Relaxed surfaces of Sc3ZrN4 (Cmmm)

Miller indices refer to the conventional cell with roughly a = 6.4 Å, b = 9.1 Å, c = 3.2 Å. A slab's termination, or an adsorbate's site, needn't be the most stable one. Unless it was free, the lattice is the bulk crystal's, which may come from another functional.

A (201) slab (16 N, 12 Sc and 4 Zr atoms), relaxed in RPBE:
32
Lattice="6.4483 0 0 0.0081 6.4483 0 0 0 21.8566" pbc="T T F"
N 3.238 3.234 7.52
N 6.436 3.239 7.522
N 3.247 6.432 7.522
N 6.441 6.433 7.508
Sc 1.606 1.604 7.586
Sc 4.844 1.606 7.586
Sc 1.612 4.842 7.586
Zr 4.851 4.845 7.609
N 4.844 4.838 9.743
Sc 0.008 0.008 9.804
Sc 3.218 0.005 9.797
N 1.612 1.61 9.761
N 4.833 1.617 9.771
Sc 0.009 3.218 9.797
Zr 3.218 3.214 9.796
N 1.623 4.831 9.771
N 3.219 0.005 12.086
Zr 1.624 1.622 12.06
Sc 4.833 1.618 12.059
N 0.009 3.219 12.086
N 3.23 3.226 12.095
Sc 1.624 4.831 12.059
Sc 4.834 4.828 12.053
N 6.455 6.447 12.114
Zr 6.447 6.439 14.247
N 1.604 1.602 14.337
N 4.854 1.597 14.335
Sc 3.236 3.232 14.27
Sc 6.447 3.23 14.271
N 1.603 4.852 14.335
N 4.857 4.851 14.348
Sc 3.238 6.442 14.271

A (201) slab with N added as an adsorbate (17 N, 12 Sc and 4 Zr atoms), relaxed in RPBE with the first 16 atoms held:
33
Lattice="6.4483 0 0 0.0081 6.4483 0 0 0 21.8566" pbc="T T F"
Sc 1.606 1.604 6.336
Sc 4.844 1.606 6.336
N 3.238 3.234 6.27
N 6.436 3.239 6.272
Sc 1.612 4.842 6.336
N 3.247 6.432 6.272
N 6.441 6.433 6.258
Zr 4.851 4.845 6.359
Sc 3.218 0.005 8.547
N 1.612 1.61 8.511
N 4.833 1.617 8.521
Sc 0.009 3.218 8.547
Zr 3.218 3.214 8.546
N 1.623 4.831 8.521
N 4.844 4.838 8.493
Sc 0.008 0.008 8.554
Zr 1.61 1.606 10.838
Sc 4.838 1.609 10.828
N 3.24 3.235 10.839
N 6.447 3.226 10.834
Sc 1.618 4.84 10.827
Sc 4.843 4.843 10.817
N 3.234 6.444 10.828
N 6.449 6.443 10.86
N 1.631 1.629 12.898
Sc 3.277 3.272 13.037
Sc 3.208 0.001 13.102
N 4.833 1.593 13.06
Sc 6.443 3.225 13.078
N 1.602 4.813 13.054
N 4.862 4.853 13.11
Zr 6.45 6.446 13.105
N 1.446 1.335 14.231

A (201) slab with N added as an adsorbate (17 N, 12 Sc and 4 Zr atoms), relaxed in RPBE with the first 16 atoms held:
33
Lattice="6.4483 0 0 0.0081 6.4483 0 0 0 21.8566" pbc="T T F"
Sc 1.606 1.604 6.336
Sc 4.844 1.606 6.336
N 3.238 3.234 6.27
N 6.436 3.239 6.272
Sc 1.612 4.842 6.336
N 3.247 6.432 6.272
N 6.441 6.433 6.258
Zr 4.851 4.845 6.359
Sc 3.218 0.005 8.547
N 1.612 1.61 8.511
N 4.833 1.617 8.521
Sc 0.009 3.218 8.547
Zr 3.218 3.214 8.546
N 1.623 4.831 8.521
N 4.844 4.838 8.493
Sc 0.008 0.008 8.554
N 3.211 0.017 10.822
Zr 1.616 1.601 10.831
Sc 4.837 1.606 10.832
N 0.024 3.21 10.831
N 3.211 3.209 10.839
Sc 1.617 4.838 10.833
Sc 4.848 4.851 10.813
N 0.011 0.008 10.861
N 4.816 4.801 12.866
Sc 3.205 3.205 13.036
N 1.589 1.597 13.092
N 4.854 1.646 13.053
Sc 6.446 3.231 13.07
N 1.612 4.852 13.066
Sc 3.27 6.419 13.127
Zr 6.431 6.43 13.118
N 4.941 5.194 14.217

A (201) slab with H added as an adsorbate (1 H, 16 N, 12 Sc and 4 Zr atoms), relaxed in RPBE with the first 16 atoms held:
33
Lattice="6.4483 0 0 0.0081 6.4483 0 0 0 21.8566" pbc="T T F"
Sc 1.606 1.604 6.336
Sc 4.844 1.606 6.336
N 3.238 3.234 6.27
N 6.436 3.239 6.272
Sc 1.612 4.842 6.336
N 3.247 6.432 6.272
N 6.441 6.433 6.258
Zr 4.851 4.845 6.359
Sc 3.218 0.005 8.547
N 1.612 1.61 8.511
N 4.833 1.617 8.521
Sc 0.009 3.218 8.547
Zr 3.218 3.214 8.546
N 1.623 4.831 8.521
N 4.844 4.838 8.493
Sc 0.008 0.008 8.554
Zr 1.626 1.625 10.8
Sc 4.832 1.621 10.765
N 0.014 3.235 10.845
N 3.232 3.236 10.846
Sc 1.629 4.828 10.766
Sc 4.833 4.828 10.795
N 3.221 6.443 10.845
N 6.454 6.442 10.863
Sc 3.262 0.037 12.99
Zr 6.388 0.053 12.974
Sc 3.28 3.182 12.992
Sc 6.408 3.2 12.991
N 1.598 1.607 13.115
N 4.849 1.604 13.087
N 4.855 4.86 13.116
N 1.616 4.842 13.236
H 1.68 4.772 14.269

A (201) slab with H added as an adsorbate (1 H, 16 N, 12 Sc and 4 Zr atoms), relaxed in RPBE with the first 16 atoms held:
33
Lattice="6.4483 0 0 0.0081 6.4483 0 0 0 21.8566" pbc="T T F"
Sc 1.606 1.604 6.336
Sc 4.844 1.606 6.336
N 3.238 3.234 6.27
N 6.436 3.239 6.272
Sc 1.612 4.842 6.336
N 3.247 6.432 6.272
N 6.441 6.433 6.258
Zr 4.851 4.845 6.359
Sc 3.218 0.005 8.547
N 1.612 1.61 8.511
N 4.833 1.617 8.521
Sc 0.009 3.218 8.547
Zr 3.218 3.214 8.546
N 1.623 4.831 8.521
N 4.844 4.838 8.493
Sc 0.008 0.008 8.554
N 0.008 0.008 10.801
N 3.215 0.005 10.844
Zr 1.592 1.59 10.836
Sc 4.853 1.593 10.838
N 0.009 3.215 10.844
N 3.225 3.221 10.833
Sc 1.599 4.851 10.838
Sc 4.86 4.854 10.825
N 1.615 1.613 13.045
Sc 3.237 3.233 13.017
N 4.845 1.602 13.062
Sc 6.447 3.227 13.053
N 1.609 4.842 13.062
N 4.856 4.85 13.071
Sc 3.234 6.443 13.053
Zr 6.437 6.43 13.291
H 0.044 0.038 15.219

A (201) slab with OH added as an adsorbate (1 H, 16 N, 1 O, 12 Sc and 4 Zr atoms), relaxed in RPBE with the first 16 atoms held:
34
Lattice="6.4483 0 0 0.0081 6.4483 0 0 0 21.8566" pbc="T T F"
Sc 1.606 1.604 6.336
Sc 4.844 1.606 6.336
N 3.238 3.234 6.27
N 6.436 3.239 6.272
Sc 1.612 4.842 6.336
N 3.247 6.432 6.272
N 6.441 6.433 6.258
Zr 4.851 4.845 6.359
Sc 3.218 0.005 8.547
N 1.612 1.61 8.511
N 4.833 1.617 8.521
Sc 0.009 3.218 8.547
Zr 3.218 3.214 8.546
N 1.623 4.831 8.521
N 4.844 4.838 8.493
Sc 0.008 0.008 8.554
N 0.008 0.009 10.823
N 3.218 0.005 10.843
Zr 1.592 1.589 10.836
Sc 4.856 1.591 10.838
N 0.009 3.216 10.843
N 3.224 3.22 10.828
Sc 1.598 4.853 10.836
Sc 4.862 4.856 10.825
N 1.62 1.617 13.039
Sc 3.24 3.236 13.008
Sc 6.445 3.234 13.029
Sc 3.241 6.438 13.029
N 4.844 1.608 13.066
N 1.614 4.842 13.061
N 4.847 4.841 13.057
Zr 6.448 6.439 13.36
O 0.019 0.005 15.363
H 6.072 0.448 16.122

A (201) slab with OH added as an adsorbate (1 H, 16 N, 1 O, 12 Sc and 4 Zr atoms), relaxed in RPBE with the first 16 atoms held:
34
Lattice="6.4483 0 0 0.0081 6.4483 0 0 0 21.8566" pbc="T T F"
Sc 1.606 1.604 6.336
Sc 4.844 1.606 6.336
N 3.238 3.234 6.27
N 6.436 3.239 6.272
Sc 1.612 4.842 6.336
N 3.247 6.432 6.272
N 6.441 6.433 6.258
Zr 4.851 4.845 6.359
Sc 3.218 0.005 8.547
N 1.612 1.61 8.511
N 4.833 1.617 8.521
Sc 0.009 3.218 8.547
Zr 3.218 3.214 8.546
N 1.623 4.831 8.521
N 4.844 4.838 8.493
Sc 0.008 0.008 8.554
N 3.217 0.006 10.846
Zr 1.64 1.638 10.84
Sc 4.818 1.633 10.842
N 0.01 3.217 10.846
N 3.221 3.216 10.796
Sc 1.639 4.816 10.842
Sc 4.818 4.812 10.828
N 0.002 0.002 10.861
N 1.58 1.577 13.041
Sc 6.439 3.23 13.043
Sc 3.238 6.435 13.042
Zr 6.44 6.432 13.001
N 4.873 1.571 13.059
N 1.577 4.871 13.059
N 4.873 4.866 13.06
Sc 3.23 3.226 13.428
O 3.219 3.214 15.346
H 3.187 3.197 16.306

A (201) slab (16 N, 12 Sc and 4 Zr atoms), relaxed in RPBE with the first 16 atoms held:
32
Lattice="6.4483 0 0 0.0081 6.4483 0 0 0 21.8566" pbc="T T F"
Sc 1.606 1.604 6.336
Sc 4.844 1.606 6.336
N 3.238 3.234 6.27
N 6.436 3.239 6.272
Sc 1.612 4.842 6.336
N 3.247 6.432 6.272
N 6.441 6.433 6.258
Zr 4.851 4.845 6.359
Sc 3.218 0.005 8.547
N 1.612 1.61 8.511
N 4.833 1.617 8.521
Sc 0.009 3.218 8.547
Zr 3.218 3.214 8.546
N 1.623 4.831 8.521
N 4.844 4.838 8.493
Sc 0.008 0.008 8.554
N 3.219 0.005 10.834
Zr 1.623 1.621 10.809
Sc 4.833 1.618 10.808
N 0.009 3.219 10.834
N 3.229 3.226 10.843
Sc 1.624 4.831 10.809
Sc 4.835 4.829 10.801
N 6.455 6.447 10.862
Sc 3.236 3.231 13.019
Sc 6.445 3.23 13.02
Sc 3.239 6.442 13.02
Zr 6.445 6.438 12.995
N 1.604 1.602 13.087
N 4.854 1.597 13.082
N 1.603 4.852 13.084
N 4.857 4.851 13.099
